Relaxed point defects in BaO2 (I4/mmm)

Each is one defect in a periodic cell, named by the atoms that it adds and removes. Nearby atoms may have rearranged, and its site needn't be the most stable one. Unless it was free, the lattice is the bulk crystal's, which may come from another functional.

One Ba vacancy (Ba15O32, charge -2), relaxed in r2SCAN+rVV10:
47
Lattice="0 -7.582 -6.8137 -7.582 0 -6.8137 7.582 0 -6.8137" pbc="T T T"
O -3.758 -7.579 -16.297
O 0.002 -3.825 -16.299
O -1.887 -5.693 -14.381
O 1.897 -5.689 -14.382
Ba -3.937 -7.581 -13.635
Ba -0.005 -3.64 -13.634
O -1.888 -5.695 -12.888
O 1.899 -5.69 -12.889
O -5.609 -5.615 -12.89
O 5.606 -5.608 -12.89
O -1.968 -1.97 -12.891
O 1.982 -1.981 -12.89
O -3.788 -3.797 -10.973
O 0.004 -3.821 -10.972
O 3.791 -3.796 -10.972
O 0.004 -0.001 -10.942
Ba -5.704 -5.708 -10.259
Ba 5.71 -5.71 -10.266
Ba -1.872 -1.879 -10.265
Ba 1.876 -1.878 -10.263
Ba -1.871 -5.707 -10.19
Ba 1.876 -5.705 -10.198
O -3.791 -3.791 -9.487
O 0.004 -3.765 -9.485
O 3.794 -3.789 -9.486
O 3.764 -0.001 -9.486
O 0.005 -0.003 -9.443
O -1.977 -5.607 -7.566
O 1.973 -5.616 -7.564
O -5.601 -1.981 -7.566
O 5.616 -1.969 -7.566
O -1.895 -1.894 -7.566
O 1.893 -1.892 -7.567
Ba 0.004 -3.945 -6.826
Ba -3.789 -3.791 -6.823
Ba 3.797 -3.79 -6.822
Ba 0.001 -0.002 -6.822
Ba 3.952 -0.009 -6.822
O -1.891 -1.899 -6.074
O 1.893 -1.892 -6.075
O 0.005 -3.761 -4.16
O -3.759 -0.004 -4.16
O 0.004 0.001 -4.2
O 3.761 -0.006 -4.157
Ba -1.875 -1.879 -3.378
Ba 1.88 -1.879 -3.38
O 0.004 -0.005 -2.701

One interstitial Ba atom (Ba17O32, charge +2), loosely relaxed in r2SCAN+rVV10:
49
Lattice="0 -7.582 -6.8137 -7.582 0 -6.8137 7.582 0 -6.8137" pbc="T T T"
O -0.006 -7.508 -17.734
O 0.056 -3.796 -16.419
O -3.818 -7.391 -16.256
O 0.034 -7.41 -16.251
O 2.086 -5.714 -14.47
O -1.853 -5.455 -14.097
Ba 0.42 -3.786 -14.03
Ba -3.849 -7.556 -13.61
Ba 0.055 -7.545 -13.613
O -5.758 -5.68 -12.99
O 1.955 -5.67 -12.988
O 1.968 -1.902 -12.99
O -1.917 -6.132 -12.754
O 5.683 -5.692 -12.84
O -1.872 -1.45 -12.756
Ba -1.899 -3.789 -11.951
O -4.237 -3.812 -11.157
O 0.447 -3.767 -11.156
O 3.787 -3.793 -11.071
O 3.807 -7.52 -10.925
Ba -5.662 -5.737 -10.303
Ba 1.856 -5.733 -10.294
Ba 5.686 -5.598 -10.268
Ba 5.691 -1.981 -10.268
Ba 1.873 -1.843 -10.297
Ba -1.901 -6.105 -9.887
Ba -1.892 -1.48 -9.891
O -0.23 -3.833 -9.814
O -3.562 -3.749 -9.813
O 3.736 -3.786 -9.607
O 3.759 -0.169 -9.437
O 1.724 -5.719 -7.66
O -5.515 -1.862 -7.66
O 1.704 -1.868 -7.655
O -1.892 -5.743 -7.49
O -1.901 -1.838 -7.49
O 5.644 -2.127 -7.285
Ba 3.363 -3.793 -7.217
Ba -3.71 -3.792 -6.83
Ba -0.078 -3.788 -6.827
Ba -7.525 -0.02 -6.798
Ba 3.74 -0.043 -6.8
O 1.836 -1.911 -6.173
O -1.893 -1.889 -6.026
O 0.004 -3.789 -4.255
O -3.783 -0.07 -4.107
O -0.015 -0.061 -4.111
Ba 1.933 -1.847 -3.484
O 0.028 -0.192 -2.629

One interstitial Ba atom (Ba17O32, charge +1, atomic moments summing to 0.9 μB), loosely relaxed in r2SCAN+rVV10:
49
Lattice="0 -7.582 -6.8137 -7.582 0 -6.8137 7.582 0 -6.8137" pbc="T T T"
O -0.039 -7.551 -17.716
O 0.06 -3.799 -16.472
O -3.859 -7.342 -16.255
O 0.019 -7.422 -16.235
O 2.178 -5.721 -14.548
O -1.792 -5.434 -14.092
Ba 0.486 -3.793 -14.085
Ba -3.866 -7.523 -13.606
Ba 0.034 -7.536 -13.588
Ba 0.042 -0.033 -13.605
O 1.989 -5.731 -13.071
O 1.992 -1.851 -13.062
O -5.795 -5.673 -12.976
O 5.684 -5.717 -12.817
O -1.957 -6.09 -12.75
O -1.905 -1.443 -12.738
Ba -1.704 -3.756 -11.865
O 0.686 -3.819 -11.528
O -4.191 -3.847 -11.175
O 3.819 -3.802 -11.015
O 3.765 -7.494 -10.921
Ba -5.677 -5.765 -10.342
Ba 1.775 -5.679 -10.283
Ba 5.674 -5.608 -10.259
Ba 1.788 -1.938 -10.295
Ba 5.666 -1.972 -10.244
Ba -1.955 -6.087 -9.862
O -3.561 -3.739 -9.819
Ba -1.954 -1.483 -9.838
O -0.379 -3.777 -9.569
O 3.745 -3.798 -9.549
O 3.712 -0.199 -9.452
O -5.439 -1.846 -7.728
O 1.753 -5.709 -7.645
O 1.745 -1.869 -7.639
O -1.923 -5.782 -7.465
O -1.943 -1.793 -7.446
O 5.706 -2.117 -7.271
Ba 3.44 -3.8 -7.113
Ba -0.1 -3.783 -6.912
Ba -3.708 -3.794 -6.766
Ba 3.727 -0.069 -6.813
O 1.816 -1.914 -6.156
O -1.897 -1.863 -5.988
O -0.036 -3.783 -4.308
O -3.818 -0.105 -4.12
O -0.05 -0.045 -4.1
Ba 1.926 -1.853 -3.527
O 0.01 -0.185 -2.62

One interstitial O atom (Ba16O33, charge -2), loosely relaxed in r2SCAN+rVV10:
49
Lattice="0 -7.582 -6.8137 -7.582 0 -6.8137 7.582 0 -6.8137" pbc="T T T"
O 0.028 -7.58 -17.827
Ba -1.902 -5.718 -17.054
Ba 1.837 -5.727 -17.01
O 3.811 -7.534 -16.339
O -0.028 -3.782 -16.301
O -1.877 -5.719 -14.401
O 1.842 -5.665 -14.383
Ba 3.747 -7.518 -13.713
Ba -3.722 -3.804 -13.525
Ba -0.067 -3.781 -13.528
O -1.899 -6.233 -13.006
O -1.893 -1.345 -13.005
O -5.686 -5.712 -12.894
O 1.894 -5.702 -12.896
O 5.691 -5.607 -12.924
O 1.894 -1.864 -12.896
O -1.899 -3.789 -11.956
O -3.822 -7.579 -11.012
O 0.018 -7.58 -11.011
O 3.773 -7.581 -11.011
O 3.868 -3.785 -10.983
O -4.342 -3.792 -10.904
O 0.55 -3.783 -10.905
Ba -1.912 -5.617 -10.384
Ba -1.888 -1.96 -10.378
Ba 1.958 -5.73 -10.197
Ba 1.965 -1.849 -10.199
O -0.018 -7.528 -9.524
O -3.827 -3.771 -9.51
O 0.036 -3.806 -9.511
O 3.815 -3.798 -9.488
O -3.773 -0.051 -9.525
O -0.021 -0.044 -9.527
O -1.905 -5.658 -7.605
O 1.942 -5.661 -7.567
O -5.733 -1.914 -7.568
O -1.888 -1.92 -7.606
O 1.947 -1.913 -7.57
O 5.668 -1.859 -7.586
Ba 0.043 -7.513 -6.898
Ba -3.825 -3.792 -6.856
Ba 0.03 -3.789 -6.857
Ba -3.832 -0.062 -6.894
Ba 0.041 -0.054 -6.898
O -1.901 -1.972 -6.112
O 1.895 -1.876 -6.083
O -0.079 -3.795 -4.168
Ba -1.901 -1.859 -3.428
Ba 1.84 -1.851 -3.382

One interstitial O atom (Ba16O33, charge -4), loosely relaxed in r2SCAN+rVV10:
49
Lattice="0 -7.582 -6.8137 -7.582 0 -6.8137 7.582 0 -6.8137" pbc="T T T"
Ba -1.909 -5.76 -17.026
Ba 1.823 -5.771 -17.033
O 3.754 -7.58 -16.35
O -0.04 -3.788 -16.293
O -1.874 -5.747 -14.375
O 1.821 -5.744 -14.385
Ba -3.831 -7.575 -13.76
Ba -0.039 -3.786 -13.611
Ba -3.669 -3.797 -13.455
Ba 3.583 -3.782 -13.453
O -1.893 -6.208 -12.959
O 1.806 -6.21 -12.968
O -1.881 -1.369 -12.968
O 1.819 -1.369 -12.961
O -5.69 -5.635 -12.877
O 5.618 -5.618 -12.878
O -1.727 -3.784 -11.875
O 1.648 -3.793 -11.873
O -0.042 -7.569 -11.005
O 3.749 -7.578 -11.017
O -0.037 -0.009 -11.003
O -4.295 -3.803 -10.851
O 4.216 -3.774 -10.854
Ba -1.907 -5.564 -10.273
Ba 1.813 -5.563 -10.257
Ba -1.892 -2.009 -10.265
Ba 1.827 -2.018 -10.272
O -0.027 -7.518 -9.52
O -0.051 -0.062 -9.517
O -3.828 -0.002 -9.53
O -3.892 -3.758 -9.415
O -0.045 -3.788 -9.361
O 3.815 -3.818 -9.417
O -2.051 -5.633 -7.555
O 1.96 -5.628 -7.555
O -2.035 -1.949 -7.554
O 1.971 -1.942 -7.556
O -5.784 -1.83 -7.564
O 5.681 -1.837 -7.571
Ba -0.041 -7.406 -6.922
Ba -0.033 -3.793 -6.893
Ba -0.04 -0.168 -6.92
Ba 3.758 -0.003 -6.943
O 1.885 -1.957 -6.065
O -1.969 -1.945 -6.063
O -0.039 -3.789 -4.165
O -3.833 -0.001 -4.208
Ba -1.904 -1.805 -3.4
Ba 1.83 -1.821 -3.401

One interstitial O atom (Ba16O33, charge -1, atomic moments summing to 0.9 μB), relaxed in r2SCAN+rVV10:
49
Lattice="0 -7.582 -6.8137 -7.582 0 -6.8137 7.582 0 -6.8137" pbc="T T T"
O 0.037 -7.573 -17.821
Ba 1.854 -5.696 -17.039
O 3.775 -7.565 -16.333
O -0.032 -3.778 -16.309
O -1.875 -5.697 -14.404
O 1.839 -5.639 -14.396
Ba 3.747 -7.527 -13.699
Ba -3.738 -3.802 -13.613
Ba -0.056 -3.777 -13.613
O -1.902 -6.171 -12.993
O -1.891 -1.409 -12.992
O -5.683 -5.684 -12.91
O 1.879 -5.676 -12.909
O 5.698 -5.637 -12.916
O 1.892 -1.892 -12.91
O -1.896 -3.789 -11.815
O 3.758 -7.562 -11.006
O 3.835 -3.787 -10.987
O -4.111 -3.8 -10.942
O 0.318 -3.777 -10.941
Ba -1.901 -5.714 -10.281
Ba 5.686 -5.706 -10.258
Ba -1.891 -1.864 -10.281
Ba 1.931 -5.695 -10.229
Ba 1.936 -1.88 -10.222
O 0.028 -7.563 -9.519
O -3.802 -3.785 -9.505
O 0.01 -3.793 -9.504
O 3.821 -3.8 -9.495
O -3.82 -0.016 -9.518
O 0.015 -0.013 -9.519
O -1.897 -5.685 -7.592
O 1.933 -5.629 -7.583
O -5.725 -1.947 -7.583
O -1.895 -1.892 -7.592
O 1.951 -1.94 -7.583
O 5.663 -1.882 -7.59
Ba 0.045 -7.524 -6.885
Ba -3.835 -0.051 -6.884
Ba 0.043 -0.053 -6.885
Ba -3.8 -3.798 -6.843
Ba 0.009 -3.779 -6.841
O -1.907 -1.941 -6.102
O 1.911 -1.904 -6.096
O -0.047 -3.791 -4.173
O -3.83 -0.005 -4.193
O 0.032 -0.017 -4.193
Ba -1.895 -1.871 -3.445
Ba 1.858 -1.884 -3.418

Ba in place of one O atom (Ba17O31, charge +2), loosely relaxed in r2SCAN+rVV10:
48
Lattice="0 -7.582 -6.8137 -7.582 0 -6.8137 7.582 0 -6.8137" pbc="T T T"
Ba 1.869 -5.701 -16.92
Ba -1.968 -5.581 -16.794
O -3.93 -7.557 -16.254
O 3.844 -7.567 -16.226
O 0.005 -3.724 -16.226
O 1.9 -5.671 -14.333
O -1.935 -5.612 -14.315
Ba 0.008 -7.557 -13.806
Ba 3.797 -7.561 -13.604
Ba 0.007 -3.771 -13.598
Ba -3.752 -7.575 -13.495
Ba -3.806 -3.793 -13.518
Ba 3.748 -3.828 -13.543
O 5.965 -5.948 -12.931
O -5.785 -5.771 -12.892
O 1.883 -5.691 -12.86
O -1.877 -5.649 -12.851
O 1.608 -1.589 -12.928
O -2.07 -2.059 -12.772
Ba -0.429 -0.398 -11.803
O -3.851 -3.838 -10.867
O 3.817 -3.746 -10.897
O -0.061 -3.52 -10.877
Ba 1.973 -5.598 -10.351
Ba -1.94 -5.697 -10.33
Ba 5.675 -1.895 -10.193
O 0.044 -7.528 -9.972
Ba 1.982 -1.953 -9.985
Ba -2.118 -2.111 -9.806
O -0.026 -0.014 -9.544
O -3.92 -3.902 -9.385
O 0.016 -3.923 -9.437
O 3.779 -3.782 -9.41
Ba 0.301 -7.271 -7.723
O -1.905 -5.593 -7.54
O 2.066 -5.507 -7.53
O -5.604 -1.891 -7.53
O 1.955 -1.918 -7.505
O -1.938 -1.925 -7.394
O 5.979 -1.588 -7.297
Ba -0.007 -3.741 -6.683
O 1.917 -1.859 -6.04
O -2.044 -2.032 -5.939
O -0.23 -0.211 -4.54
O -0.036 -3.872 -4.074
O 4.061 -0.053 -4.065
O -3.885 -0.025 -4.074
Ba 1.873 -1.925 -3.512

O in place of one Ba atom (Ba15O33, charge -2), relaxed in r2SCAN+rVV10:
48
Lattice="0 -7.582 -6.8137 -7.582 0 -6.8137 7.582 0 -6.8137" pbc="T T T"
Ba -1.911 -5.742 -17.05
Ba 1.865 -5.718 -16.969
O -0.059 -3.852 -16.276
O -1.942 -5.701 -14.364
O 1.87 -5.723 -14.376
Ba 3.762 -3.822 -13.599
Ba -3.695 -3.699 -13.568
Ba -0.012 -3.663 -13.621
O -1.905 -5.71 -12.871
O 1.868 -5.714 -12.891
O 5.563 -5.631 -12.867
O 1.96 -2.02 -12.866
O -1.914 -1.914 -12.877
O -5.498 -5.499 -12.689
O -0.058 -3.845 -10.956
O 3.722 -3.861 -10.925
O -3.784 -3.777 -10.931
O -0.012 -0.016 -10.915
Ba 1.812 -5.773 -10.31
Ba -1.904 -5.748 -10.168
Ba -5.748 -1.906 -10.164
Ba -1.894 -1.899 -10.234
Ba 1.839 -1.915 -10.237
Ba 5.639 -1.95 -10.2
O -0.003 -3.8 -9.467
O 3.734 -0.064 -9.46
O -3.795 -0.003 -9.469
O 3.723 -3.866 -9.436
O -3.796 -3.809 -9.445
O -0.018 -0.02 -9.416
O 1.159 -6.43 -7.84
O -1.95 -1.933 -7.556
O 5.649 -1.932 -7.551
O -2.061 -5.602 -7.542
O -5.599 -2.065 -7.541
O 1.871 -1.959 -7.549
O 2.105 -5.484 -7.363
Ba -0.041 -3.987 -6.802
Ba -3.982 -0.046 -6.802
Ba -0.044 -0.047 -6.827
Ba 3.923 -0.014 -6.807
O -1.931 -1.952 -6.065
O 1.891 -1.89 -6.057
O -0.065 -0.068 -4.271
O -0.019 -3.802 -4.137
O 3.742 -0.056 -4.144
O -3.798 -0.023 -4.134
O -0.134 -0.131 -2.782

O in place of one Ba atom (Ba15O33, charge +1, atomic moments summing to 0.9 μB), loosely relaxed in r2SCAN+rVV10:
48
Lattice="0 -7.582 -6.8137 -7.582 0 -6.8137 7.582 0 -6.8137" pbc="T T T"
Ba 1.852 -5.697 -17.08
Ba -1.888 -5.743 -16.956
O 3.744 -7.58 -16.27
O -0.056 -3.79 -16.301
O -1.949 -5.703 -14.365
O 1.834 -5.629 -14.374
Ba -3.974 -7.552 -13.62
Ba 3.597 -7.564 -13.649
Ba -3.813 -3.827 -13.634
Ba -0.03 -3.784 -13.65
O 6.217 -6.395 -13.117
O -1.183 -1.178 -13.102
O -1.939 -5.68 -12.88
O -5.646 -5.563 -12.901
O 1.847 -5.625 -12.884
O 1.888 -1.974 -12.927
O -0.085 -3.763 -10.986
O 3.826 -3.844 -10.993
O -3.748 -3.754 -10.95
O -0.008 -0.013 -10.882
Ba -1.901 -5.737 -10.238
Ba 1.846 -5.694 -10.192
Ba 1.863 -1.904 -10.238
Ba -1.893 -1.849 -10.143
O -3.774 -3.806 -9.47
O -0.063 -3.788 -9.497
O 3.819 -3.787 -9.513
O -3.835 -0.002 -9.525
O 0.029 -0.023 -9.401
O 1.848 -1.951 -7.553
O 1.92 -5.58 -7.548
O -5.708 -1.962 -7.529
O -1.981 -1.902 -7.547
O -2.015 -5.735 -7.372
O 5.559 -1.835 -7.291
Ba -0.006 -3.865 -6.822
Ba -3.824 -3.772 -6.828
O 7.032 -0.054 -6.777
Ba -0.107 -0.015 -6.797
O -1.965 -1.935 -6.063
O 1.851 -1.946 -6.074
O -0.092 -3.801 -4.162
O 0.014 -0.017 -4.188
O 3.79 -0.002 -4.202
O -3.826 -0.01 -4.13
Ba -1.905 -1.85 -3.402
Ba 1.858 -1.902 -3.411
O -0.01 -0.016 -2.707
